Relaxed structures: amorphous SiO2/HfO2 with an oxide layer of 50% Al and 50% Pa

Each slab has the added oxide between SiO2 below and HfO2 above. Learned potentials melted, quenched and relaxed it. DFT then relaxed only its middle, for up to 12 steps.

A slab (Al4Hf24O112Pa4Si24), relaxed in r2SCAN:
168
Lattice="10.5 0 0 0 10.5 0 0 0 29" pbc="T T F"
O 7.487 4.775 5.11
O 4.785 4.361 5.219
O 6.222 2.207 5.382
O 9.976 4.324 5.544
O 2.153 3.563 5.579
O 9.567 6.902 5.575
Si 6.265 3.812 5.668
O 1.538 8.068 5.795
O 0.274 1.742 5.869
Si 8.825 5.439 5.873
O 6.051 10.086 5.942
O 8.296 1.01 6.036
O 9.984 9.557 5.964
Si 0.625 3.317 6.114
Si 3.409 4.463 6.102
O 2.889 5.972 6.124
O 4.306 8.141 6.199
Si 10.488 8.053 6.313
Si 6.728 1.001 6.366
Si 9.77 0.587 6.457
Si 2.859 7.511 6.564
Si 5.507 8.925 6.945
O 6.395 3.799 7.289
O 8.242 5.737 7.359
O 6.797 7.999 7.383
O 3.838 4.085 7.636
O 0.604 3.731 7.668
O 6.477 1.127 7.994
O 0.049 7.833 7.965
O 9.853 0.628 8.064
O 2.609 7.785 8.148
Si 7.15 6.618 8.177
Si 5.287 4.387 8.298
O 4.895 9.647 8.264
O 5.663 5.964 8.364
Si 1.304 8.279 8.918
Si 5.805 0.177 9.148
O 1.394 9.887 9.132
Si 0.283 3.523 9.264
Si 0.27 0.531 9.388
O 7.875 7.022 9.521
O 0.842 2.033 9.677
O 9.236 3.591 9.831
O 5.272 3.798 9.772
O 1.014 4.79 9.973
O 5.03 1.192 10.127
O 6.787 9.81 10.145
O 1.285 7.473 10.304
O 9.891 10.462 10.622
Si 5.526 2.593 10.806
Si 0.752 6.084 10.911
Si 8.136 6.574 11.028
O 7.138 2.542 11.081
Si 8.3 3.674 11.189
O 7.491 5.112 11.285
O 9.707 6.338 11.259
Si 7.016 9.371 11.692
O 7.521 7.82 11.867
O 4.682 2.789 12.144
Si 9.751 10.213 12.212
O 1.507 5.781 12.293
O 8.13 10.319 12.479
O 2.909 0.335 12.568
O 9.172 3.533 12.552
O 5.734 9.57 12.652
O 10.174 8.781 12.781
O 0.186 0.847 12.928
Al 3.944 1.649 13.164
Si 1.682 0.719 13.529
Si 2.028 5.971 13.785
O 3.601 6.286 13.8
O 2.395 2.142 14.068
O 9.187 6.163 14.101
Al 9.968 7.712 14.112
O 5.119 1.2 14.435
O 1.222 7.269 14.466
Pa 9.456 4.192 14.603
O 1.545 4.687 14.657
Pa 5.954 9.909 14.749
O 1.591 10.27 14.853
O 6.452 7.986 14.962
Hf 4.811 6.777 15.246
O 7.732 3.247 15.28
O 0.091 2.463 15.441
O 4.033 8.889 15.405
O 5.59 5.05 15.643
O 9.654 8.568 15.626
O 7.763 0.046 16.143
Pa 1.853 2.993 16.145
Pa 1.951 8.674 16.108
O 3.511 1.933 16.592
Hf 6.342 3.545 16.623
O 10.143 4.852 16.628
O 3.307 6.674 16.58
Si 9.105 9.714 16.628
O 10.475 10.4 17.154
O 1.218 7.511 17.821
O 5.713 1.89 17.878
O 2.469 9.727 17.881
O 7.592 4.252 17.992
O 4.882 4.278 18.067
O 1.924 4.587 18.108
O 8.411 9.273 18.082
O 1.54 1.815 18.195
O 5.332 9.868 18.162
Hf 3.742 0.763 18.295
O 8.854 1.615 18.343
Hf 0.051 5.89 18.263
O 5.564 6.787 18.304
Hf 3.686 5.853 18.406
Hf 7.131 0.531 18.506
O 8.697 6.607 18.474
Al 0.009 0.91 18.693
Al 7.084 5.964 18.896
O 3.449 7.46 19.646
Hf 1.754 8.674 19.639
O 3.602 2.177 19.727
Hf 8.678 3.204 19.68
Hf 1.742 3.275 19.722
Hf 5.329 3.27 19.743
Hf 5.314 8.469 19.686
Hf 8.824 8.271 19.797
O 10.413 4.668 19.909
O 0.1 10.026 19.921
O 7.002 2.084 20.019
O 0.143 7.407 20.013
O 10.492 2.211 20.054
O 7.028 7.382 20.139
O 3.503 9.999 20.142
O 3.506 4.707 20.19
O 6.93 4.726 20.21
O 7.026 9.908 20.163
O 1.754 3.586 21.798
O 5.257 3.583 21.797
O 8.752 3.585 21.796
O 1.759 8.836 21.802
O 5.252 8.835 21.796
O 8.754 8.834 21.799
O 1.754 0.864 21.994
O 5.252 0.863 21.995
O 8.754 0.861 21.993
O 1.755 6.114 21.993
O 5.255 6.112 21.99
O 8.755 6.113 21.993
Hf 0.004 5.001 22.28
Hf 3.504 5 22.279
Hf 7.004 5 22.279
Hf 3.503 10.249 22.284
Hf 7.002 10.25 22.281
Hf 0.004 10.251 22.283
Hf 1.754 2.337 23.383
Hf 5.254 2.337 23.384
Hf 8.753 2.338 23.381
Hf 1.756 7.585 23.385
Hf 5.255 7.586 23.381
Hf 8.755 7.586 23.384
O 0.003 1.192 23.808
O 3.502 1.19 23.81
O 7.004 1.191 23.805
O 0.001 3.633 23.754
O 3.505 3.632 23.755
O 7.004 3.634 23.757
O 0.005 6.441 23.807
O 3.506 6.439 23.806
O 7.005 6.441 23.805
O 0.003 8.882 23.758
O 3.507 8.881 23.761
O 7.001 8.883 23.755

A slab (Al4Hf24O112Pa4Si24), relaxed in r2SCAN:
168
Lattice="10.5 0 0 0 10.5 0 0 0 29" pbc="T T F"
O 8.751 1.072 5.144
O 0.899 1.515 5.26
O 9.747 3.645 5.351
O 7.981 8.925 5.421
O 6.188 0.344 5.621
O 9.071 6.394 5.627
O 3.649 1.097 5.675
Si 9.928 2.061 5.731
Si 7.746 10.481 5.861
O 7.373 4.471 6
Si 8.949 4.845 6.133
Si 2.13 1.106 6.259
Si 8.864 7.868 6.302
O 10.311 8.581 6.381
Si 5.07 1.144 6.473
O 5.533 2.681 6.64
O 1.906 10.106 6.835
Si 6.373 3.944 7.15
O 9.815 1.931 7.36
O 2.064 2.247 7.392
O 8.029 0.079 7.466
O 5.334 5.141 7.491
Si 0.784 9.171 7.518
O 9.45 4.824 7.689
O 8.181 7.773 7.787
O 4.922 0.519 7.974
O 1.421 7.861 8.204
Si 9.256 0.728 8.299
O 7.304 3.575 8.444
O 10.433 10.126 8.531
O 3.167 4.187 8.64
Si 4.35 5.271 8.76
O 3.718 6.763 8.839
Si 2.384 2.801 8.855
Si 8.545 4.473 8.98
Si 7.836 7.429 9.287
Si 2.139 7.029 9.372
Si 4.348 0.527 9.498
O 6.257 7.728 9.456
O 3.45 1.854 9.625
O 8.056 5.858 9.581
O 8.695 1.119 9.721
O 3.319 9.78 9.721
O 1.276 5.723 9.826
O 1.251 3.136 9.945
O 9.242 3.633 10.143
O 5.174 5.448 10.191
O 8.635 8.175 10.475
Si 5.609 6.939 10.726
O 5.332 0.364 10.805
Si 8.669 2.27 10.829
O 2.08 7.856 10.783
Si 1.453 4.49 10.879
Si 3.213 8.928 11.09
O 7.118 2.588 11.174
O 4.608 8.11 11.355
O 2.929 4.496 11.527
O 6.773 6.803 11.847
Si 8.117 7.767 11.991
O 9.536 1.817 12.101
O 0.443 4.309 12.142
O 5.346 4.084 12.47
O 3.076 9.841 12.451
Si 6.563 3.086 12.603
O 7.511 9.173 12.594
O 9.238 6.914 12.746
Al 0.44 2.631 12.816
Pa 5.637 10.118 12.826
O 1.808 1.591 12.944
Si 3.848 4.639 12.877
O 3.822 6.207 13.309
O 7.808 3.726 13.421
O 6.386 1.674 13.48
Si 2.47 0.357 13.701
Hf 9.329 5.211 13.815
O 3.431 3.635 14.047
O 5.146 8.644 14.001
O 10.09 3.131 14.257
O 3.876 0.554 14.56
O 1.391 10.149 14.663
Pa 8.45 1.933 14.875
O 7.841 5.851 14.863
O 8.707 10.319 14.988
Hf 4.112 7.163 15.072
O 0.057 5.54 15.301
Al 4.119 3.748 15.637
O 4.844 5.361 15.574
O 2.144 7.037 15.798
O 10.072 8.043 16.007
Hf 0.028 10.024 16.082
Si 0.585 6.744 16.187
O 5.986 7.394 16.17
O 10.025 1.513 16.281
O 3.652 8.869 16.319
O 6.136 10.271 16.331
Al 4.371 10.459 16.255
O 5.673 3.206 16.417
O 8.302 3.388 16.427
Hf 6.751 5.332 16.358
O 2.785 3.386 16.647
Pa 7.51 8.7 16.685
O 8.038 6.688 17.448
O 8.758 10.142 17.704
O 3.817 0.803 17.766
O 0.788 6.502 17.829
O 1.01 9.608 17.802
Hf 9.364 2.465 18.008
O 3.93 6.215 17.971
Al 6.135 3.081 18.136
Pa 2.762 7.933 18.163
Hf 2.704 2.565 18.335
O 0.808 1.778 18.403
O 6.775 4.74 18.403
O 7.44 1.916 18.505
O 4.593 8.796 18.783
O 9.854 4.102 18.888
O 4.619 3.284 19.049
O 7.324 8.582 19.075
Hf 7.568 6.485 19.384
Hf 7.666 0.057 19.546
O 2.219 4.144 19.486
Hf 0.857 0.14 19.576
Hf 0.606 5.426 19.59
Hf 4.097 5.198 19.655
Hf 4.122 10.424 19.689
O 2.349 9.267 19.879
O 9.434 0.935 20.043
O 5.886 0.778 20.135
O 2.513 1.255 20.14
O 2.434 6.553 20.101
O 5.734 6.399 20.196
O 9.432 6.554 20.155
O 0.647 5.227 21.787
O 4.139 5.219 21.785
O 7.641 5.221 21.782
O 0.64 10.476 21.782
O 4.141 10.471 21.78
O 7.645 10.47 21.781
O 0.643 2.504 21.973
O 4.142 2.497 21.977
O 7.644 2.497 21.976
O 4.142 7.746 21.979
O 7.644 7.747 21.977
O 0.644 7.752 21.976
Hf 2.39 1.386 22.263
Hf 5.892 1.384 22.264
Hf 9.394 1.385 22.266
Hf 2.392 6.634 22.271
Hf 5.892 6.633 22.268
Hf 9.394 6.635 22.267
Hf 0.643 3.97 23.368
Hf 4.142 3.969 23.368
Hf 7.643 3.968 23.366
Hf 0.644 9.222 23.366
Hf 4.144 9.22 23.365
Hf 7.644 9.22 23.366
O 2.391 0.014 23.735
O 5.892 0.012 23.737
O 9.391 0.013 23.741
O 2.393 5.263 23.747
O 5.891 5.261 23.74
O 9.39 5.262 23.738
O 2.391 2.82 23.792
O 5.893 2.82 23.791
O 9.395 2.821 23.794
O 2.393 8.074 23.795
O 5.893 8.071 23.791
O 9.394 8.071 23.794

A slab (Al4Hf24O112Pa4Si24), relaxed in r2SCAN:
168
Lattice="10.5 0 0 0 10.5 0 0 0 30" pbc="T T F"
O 8.5 3.417 5.338
O 6.526 1.433 5.857
Si 7.221 2.867 6.258
O 3.839 0.305 6.426
O 5.876 3.805 6.471
Si 9.366 3.855 6.728
Si 5.399 0.698 6.823
O 0.466 3.497 6.948
O 9.153 5.465 6.88
O 6.089 9.77 7.091
O 1.533 9.385 7.277
Si 2.679 0.043 7.574
O 8.234 2.994 7.61
O 3.312 3.668 7.571
O 7.688 7.738 7.668
O 1.906 1.447 7.806
Si 4.943 3.433 7.781
Si 1.785 3.06 7.873
O 5.182 1.82 8.013
Si 8.811 6.591 8.001
O 10.291 7.312 8.193
Si 6.584 8.789 8.258
Si 1.046 8.331 8.456
O 2.461 7.602 8.9
O 5.242 8.067 8.881
O 3.459 9.999 8.92
O 5.672 4.279 8.961
O 8.081 5.749 9.198
O 7.314 9.8 9.307
O 1.367 3.552 9.369
Si 3.756 8.474 9.452
O 0.505 9.265 9.67
Si 6.859 4.919 9.877
O 7.653 3.783 10.717
Si 0.756 3.641 10.803
O 10.473 5.062 10.768
Si 7.012 10.304 10.85
O 7.958 1.091 10.869
O 10.428 2.261 10.853
O 6.156 5.861 11.013
O 5.511 0.329 11.12
O 3.788 8.374 11.054
Si 0.111 9.062 11.245
O 9.738 7.651 11.361
Si 9.31 1.433 11.635
O 4.188 2.511 11.798
Si 10.031 6.135 11.895
O 9.954 10.426 11.872
O 1.83 3.668 12
O 1.407 8.779 12.142
O 7.308 9.261 12.114
O 3.157 0.17 12.206
Si 4.544 1 12.24
Si 7.982 3.945 12.295
Si 2.973 9.065 12.289
O 4.069 5.04 12.368
Si 5.632 5.462 12.507
Si 3.327 3.63 12.578
O 8.804 5.344 12.633
O 8.813 2.612 12.7
O 0.808 6.254 12.893
O 6.552 4.187 13.042
O 5.754 6.634 13.569
O 5.135 1.003 13.736
O 3.529 8.521 13.676
Si 7.615 9.335 13.722
O 8.11 0.372 13.971
O 3.264 3.348 14.189
Si 0.989 5.836 14.41
Al 4.951 7.895 14.365
O 8.731 8.391 14.403
O 0.857 4.229 14.718
O 6.253 9.1 14.668
O 2.375 6.273 15.113
O 9.134 2.579 15.206
O 10.168 6.31 15.239
Si 8.497 1.107 15.349
Al 5.273 1.145 15.421
O 7.004 1.394 16.026
O 9.638 0.209 16.128
Pa 2.742 3.829 16.163
O 4.655 7.837 16.155
O 4.762 2.62 16.328
Pa 9.671 4.227 16.307
Pa 9.45 8.033 16.438
O 1.078 8.524 16.466
Al 5.918 9.051 16.635
O 4.805 10.448 16.639
O 0.918 2.438 16.781
Hf 2.761 7.426 16.81
O 3.885 5.327 16.973
O 8.384 6.186 17.014
O 7.656 9.178 16.992
O 7.684 3.785 17.091
O 1.046 5.07 17.106
Al 6.304 2.702 17.245
Pa 0.566 0.655 17.829
O 2.995 8.998 18.344
O 2.642 1.213 18.409
O 9.155 1.598 18.35
O 6.174 1.355 18.515
O 10.269 7.067 18.453
O 5.827 3.877 18.638
O 5.928 6.446 18.637
O 5.942 9.203 18.626
O 9.651 9.561 18.64
O 9.606 4.321 18.747
Hf 7.584 5.283 18.682
O 2.563 6.581 18.688
Hf 4.29 0.045 18.771
O 2.6 3.958 18.79
Hf 7.799 -0.001 18.903
Hf 4.269 5.303 19.081
Hf 0.868 5.382 19.151
O 0.667 1.583 19.9
O 7.984 6.841 20.027
Hf 9.448 2.736 20.14
Hf 9.778 8.05 20.145
Hf 2.504 2.525 20.169
Hf 6.099 7.847 20.165
Hf 2.584 8.056 20.21
O 4.301 1.488 20.301
Hf 6.039 2.599 20.271
O 7.809 1.469 20.455
O 7.714 4.049 20.521
O 4.309 6.798 20.492
O 0.879 6.75 20.645
O 0.94 9.295 20.617
O 7.796 9.307 20.557
O 4.284 9.363 20.6
O 0.805 3.965 20.678
O 4.35 4.015 20.694
O 2.576 2.891 22.3
O 6.072 2.894 22.302
O 9.578 2.898 22.298
O 2.577 8.142 22.291
O 6.077 8.146 22.295
O 9.576 8.148 22.299
O 2.578 0.169 22.493
O 6.079 0.174 22.488
O 9.578 0.174 22.485
O 2.576 5.416 22.487
O 6.078 5.421 22.49
O 9.575 5.425 22.496
Hf 0.824 4.306 22.782
Hf 4.327 4.302 22.781
Hf 7.827 4.308 22.783
Hf 0.827 9.556 22.777
Hf 4.329 9.556 22.777
Hf 7.828 9.557 22.778
Hf 2.578 1.64 23.884
Hf 6.078 1.639 23.883
Hf 9.579 1.641 23.88
Hf 2.578 6.89 23.875
Hf 6.078 6.892 23.878
Hf 9.578 6.895 23.884
O 0.829 8.185 24.25
O 4.326 8.184 24.249
O 0.826 0.491 24.306
O 4.33 0.493 24.305
O 7.828 0.491 24.306
O 0.823 2.933 24.256
O 4.323 2.935 24.26
O 7.829 2.933 24.253
O 0.829 5.744 24.307
O 4.327 5.743 24.301
O 7.825 5.745 24.312
O 7.827 8.187 24.251

A slab (Al4Hf24O112Pa4Si24), relaxed in r2SCAN:
168
Lattice="10.5 0 0 0 10.5 0 0 0 29" pbc="T T F"
O 1.021 2.878 5.299
O 8.848 3.365 5.279
O 9.662 0.844 5.429
O 8.934 8.699 5.426
O 3.728 3.622 5.464
O 1.872 5.429 5.485
O 8.555 5.945 5.508
O 5.6 1.878 5.767
Si 10.038 2.383 5.818
O 6.349 4.383 5.76
Si 2.183 3.877 5.894
Si 7.954 4.515 6.025
O 3.03 7.819 6.113
Si 5.149 3.364 6.212
Si 9.135 7.288 6.227
Si 8.817 10.15 6.161
O 4.617 9.996 6.281
O 7.244 10.468 6.277
Si 1.817 6.752 6.441
O 0.26 7.228 6.405
Si 5.798 0.552 6.657
Si 4.233 8.568 6.947
O 5.679 7.827 7.143
O 10.024 2.492 7.446
O 2.139 3.711 7.515
O 8.171 4.303 7.64
O 8.223 7.359 7.586
O 9.385 9.998 7.662
O 4.959 3.397 7.84
O 2.187 6.271 7.952
O 5.723 0.973 8.239
Si 6.803 7.678 8.312
Si 9.48 3.697 8.388
O 0.044 4.913 8.491
Si 1.66 4.864 8.547
O 3.749 8.803 8.462
O 1.15 9.013 8.459
O 3.145 0.859 8.687
Si 4.484 1.965 8.698
O 6.97 9.198 8.922
Si 10.202 9.527 8.943
Si 2.59 9.797 9.046
O 6.377 6.775 9.575
O 0.068 0.47 9.674
O 9.23 2.86 9.762
O 2.209 4.342 9.975
O 9.27 8.738 9.99
O 4.375 2.68 10.14
Si 7.823 9.506 10.267
Si 9.548 1.431 10.481
O 8.149 0.558 10.612
O 2.444 9.659 10.682
Si 3.214 3.493 10.942
Si 6.702 7.122 11.149
O 2.895 7.163 11.356
O 6.998 8.719 11.411
O 7.996 6.331 11.541
O 10.285 1.636 11.934
O 2.55 2.382 11.891
O 3.824 4.654 11.915
Si 2.282 8.572 11.9
O 5.424 6.754 12.063
O 9.347 3.979 12.188
Si 3.917 6.238 12.21
O 0.747 8.391 12.414
Al 8.781 5.477 12.746
Si 10.128 2.873 12.988
O 3.143 9.203 13.152
Pa 2.743 0.97 13.514
O 4.854 0.932 13.561
O 10.133 6.239 13.595
O 0.899 3.595 13.76
O 3.473 6.454 13.759
Si 0.058 7.801 13.799
O 7.756 4.976 14.101
O 9.125 8.501 14.2
O 9.286 2.289 14.3
O 1.049 0.415 14.628
O 4.832 4.431 14.834
O 3.045 2.426 14.915
O 6.121 9.505 14.893
Si 5.363 0.465 15.025
Pa 2.734 4.52 14.972
O 1.147 8.024 14.975
Pa 4.124 8.1 15.312
O 6.008 7.067 15.435
Hf 6.494 5.064 15.546
Hf 7.749 8.454 15.595
Hf 10.101 1.085 15.711
Pa 9.675 4.445 15.679
O 3.927 10.374 15.714
O 6.154 1.555 15.83
O 0.911 5.614 15.98
O 8.335 6.395 16.201
O 8.552 10.27 16.216
O 0.274 2.89 16.346
O 3.136 6.688 16.252
O 7.785 3.594 16.412
Al 1.349 7.306 16.576
O 2.975 4.228 16.976
Al 6.61 2.46 17.231
O 2.175 8.665 17.474
O 5.644 3.983 17.63
O 10.361 7.848 17.6
O 4.891 8.615 17.567
O 10.16 0.9 17.787
O 2.329 1.277 17.805
O 7.652 8.446 17.764
O 9.746 4.913 17.916
Hf 3.419 10.092 18.118
O 4.923 1.26 18.178
Hf 3.55 2.827 18.172
Hf 8.81 6.668 18.175
Hf 8.502 10.335 18.327
O 7.362 1.578 18.584
O 1.738 6.398 19.077
O 7.054 6.349 19.155
Hf 5.941 8.23 19.231
Hf 0.833 1.377 19.34
Hf 0.957 8.249 19.339
O 1.969 3.184 19.388
Hf 0.638 4.74 19.395
Hf 5.648 4.95 19.452
Al 5.962 0.814 19.618
O 1.962 10.033 19.618
O 7.047 9.888 19.714
O 4.6 6.54 19.787
O 9.846 9.822 19.767
O 4.616 9.904 19.843
O 10.009 2.922 19.877
O 4.628 3.204 19.892
O 9.851 6.566 19.903
O 0.555 1.229 21.467
O 5.808 1.232 21.486
O 0.556 4.724 21.47
O 5.806 4.73 21.485
O 0.556 8.229 21.468
O 5.809 8.226 21.485
O 3.28 1.228 21.673
O 8.527 1.225 21.67
O 3.282 4.724 21.676
O 8.527 4.726 21.664
O 3.283 8.229 21.675
O 8.528 8.225 21.661
Hf 9.645 2.976 21.948
Hf 9.646 6.475 21.948
Hf 9.645 9.975 21.947
Hf 4.398 2.975 21.971
Hf 4.399 6.477 21.969
Hf 4.397 9.978 21.968
Hf 1.804 1.225 23.056
Hf 7.063 1.224 23.068
Hf 1.808 4.723 23.058
Hf 7.064 4.725 23.065
Hf 1.807 8.226 23.056
Hf 7.065 8.223 23.063
O 0.513 2.975 23.423
O 5.769 2.979 23.445
O 0.514 6.476 23.423
O 5.768 6.477 23.445
O 0.512 9.981 23.422
O 5.768 9.978 23.44
O 2.955 2.973 23.493
O 8.212 2.976 23.481
O 2.954 6.476 23.485
O 8.212 6.475 23.479
O 2.953 9.976 23.489
O 8.211 9.97 23.482

A slab (Al4Hf24O112Pa4Si24), relaxed in r2SCAN:
168
Lattice="10.5 0 0 0 10.5 0 0 0 29" pbc="T T F"
O 0.058 4.29 5.074
O 0.013 8.662 5.066
O 8.322 10.027 5.144
O 9.067 2.102 5.182
O 1.52 6.485 5.316
O 8.272 7.332 5.339
O 2.605 4.09 5.439
O 2.578 8.879 5.405
O 6.614 1.457 5.463
O 8.034 4.657 5.536
Si 9.26 3.594 5.743
Si 9.034 8.709 5.715
Si 8.101 0.973 5.818
Si 1.323 4.971 5.813
Si 1.286 8.006 5.794
O 4.821 10.1 5.829
O 4.25 2.17 5.923
O 4.728 7.453 5.96
Si 5.319 1.043 6.319
O 4.949 4.838 6.261
Si 8.076 6.075 6.343
Si 3.943 8.838 6.256
Si 3.852 3.66 6.351
Si 5.199 6.271 6.966
O 6.773 6.34 7.227
O 9.126 8.83 7.34
O 8.233 0.871 7.441
O 9.481 3.463 7.36
O 1.112 4.947 7.441
O 9.29 6.03 7.424
O 1.049 8.034 7.406
O 3.565 8.89 7.835
O 5.707 0.946 7.909
O 3.523 3.583 7.911
Si 10.117 4.784 8.064
Si 10.39 8.672 8.342
O 4.507 6.543 8.413
Si 7.152 0.854 8.66
O 1.491 1.993 8.688
O 0.19 10.151 8.97
Si 3.9 7.878 9.073
Si 2.763 2.925 9.153
O 7.327 2.161 9.624
O 10.208 7.639 9.588
Si 0.6 1.059 9.661
O 10.118 4.957 9.655
O 7.41 10.093 9.665
O 3.77 1.86 9.887
O 5.102 8.586 9.926
O 2.757 7.506 10.121
O 9.85 1.95 10.209
O 2.288 3.94 10.305
Si 10.211 6.33 10.526
O 1.554 0.806 10.948
Si 8.384 2.201 10.86
Si 3.123 1.189 11.209
Si 7.627 9.98 11.277
Si 4.845 9.05 11.437
O 8.895 6.303 11.501
O 3.852 10.306 11.476
O 0.9 6.236 11.662
O 8.717 8.892 11.709
O 8.163 0.892 11.828
Al 2.587 7.148 11.826
O 8.104 3.391 11.902
Al 2.239 3.797 12.024
O 6.244 9.616 12.054
O 3.173 2.295 12.423
O 4.366 7.828 12.398
Si 8.608 7.523 12.561
O 2.992 5.364 12.672
O 1.918 8.55 12.65
O 0.697 3.597 12.915
O 7.152 7.358 13.205
O 5.529 4.932 13.523
Hf 0.047 5.574 13.639
O 1.426 0.576 13.688
O 5.678 1.941 13.721
O 9.728 7.375 13.694
Si 2.243 9.658 13.728
Pa 7.162 3.552 13.886
Si 3.992 5.13 13.987
O 3.807 10.204 14.048
Hf 0.046 1.958 14.097
O 8.908 4.648 14.282
Pa 5.728 8.108 14.521
O 8.523 1.859 14.602
O 3.463 3.779 14.72
Pa 4.084 1.673 14.934
O 3.829 6.505 14.869
O 1.848 8.968 15.16
O 1.091 5.863 15.279
O 6.988 9.685 15.375
O 0.677 2.905 15.572
O 10.218 0.234 15.676
O 6.377 6.622 15.745
O 6.117 3.235 15.9
Hf 8.325 0.437 16.112
O 4.448 8.705 16.189
O 2.569 0.896 16.359
Hf 2.738 7.474 16.364
Al 1.223 10.174 16.395
Hf 1.113 4.427 16.75
O 5.068 1.045 17.184
O 2.816 3.513 17.417
Al 6.269 6.139 17.402
O 1.348 8.725 17.436
O 2.27 5.932 17.618
O 8.165 1.705 17.733
O 7.494 4.921 17.804
O 8.806 9.751 17.92
Pa 6.216 2.968 17.978
O 4.995 5.123 18.09
Hf 4.877 9.55 18.101
O 0.778 1.246 18.19
O 10.277 4.346 18.161
O 6.448 7.68 18.22
O 3.677 7.869 18.335
Hf 2.73 1.722 18.385
O 3.271 10.371 18.964
Hf 9.612 0.726 19.102
Hf 3.294 4.772 19.11
O 9.188 6.922 19.111
Hf 7.948 8.466 19.173
O 4.524 2.845 19.31
Hf 8.824 5.03 19.302
Hf 1.964 8.211 19.284
O 6.247 9.869 19.521
O 2.038 3.234 19.837
O 0.398 9.62 19.776
O 7.151 3.369 19.929
O 1.965 6.288 20.098
O 8.142 0.598 20.717
O 10.448 1.345 20.941
O 10.114 4.535 21.043
O 2.774 8.868 21.016
O 7.874 5.593 21.179
O 8.046 8.424 21.235
O 4.457 4.807 21.295
O 5.362 8.181 21.377
Hf 0.965 2.976 21.541
Hf 5.949 3.289 21.562
Hf 6.391 10.027 21.644
Hf 1.251 10.131 21.576
O 5.254 1.367 21.717
Hf 0.857 6.238 21.798
O 0.399 8.207 21.913
O 2.278 1.527 22.068
Hf 6.529 6.71 22.324
Hf 8.949 1.212 22.487
O 1.893 4.433 22.547
O 7.582 2.707 22.608
Hf 8.737 4.52 22.704
Hf 3.737 8.347 22.779
Hf 9.122 8.491 22.945
O 6.459 4.783 23.01
O 2.44 6.76 23.006
Hf 3.864 1.117 23.15
O 10.045 2.9 23.13
Hf 3.747 5.02 23.11
O 10.27 10.262 23.097
O 9.82 6.18 23.19
O 7.771 10.168 23.152
O 2.542 9.909 23.309
O 5.055 9.928 23.27
O 4.826 6.733 23.543
O 4.194 3.067 23.625
O 7.588 7.468 23.717
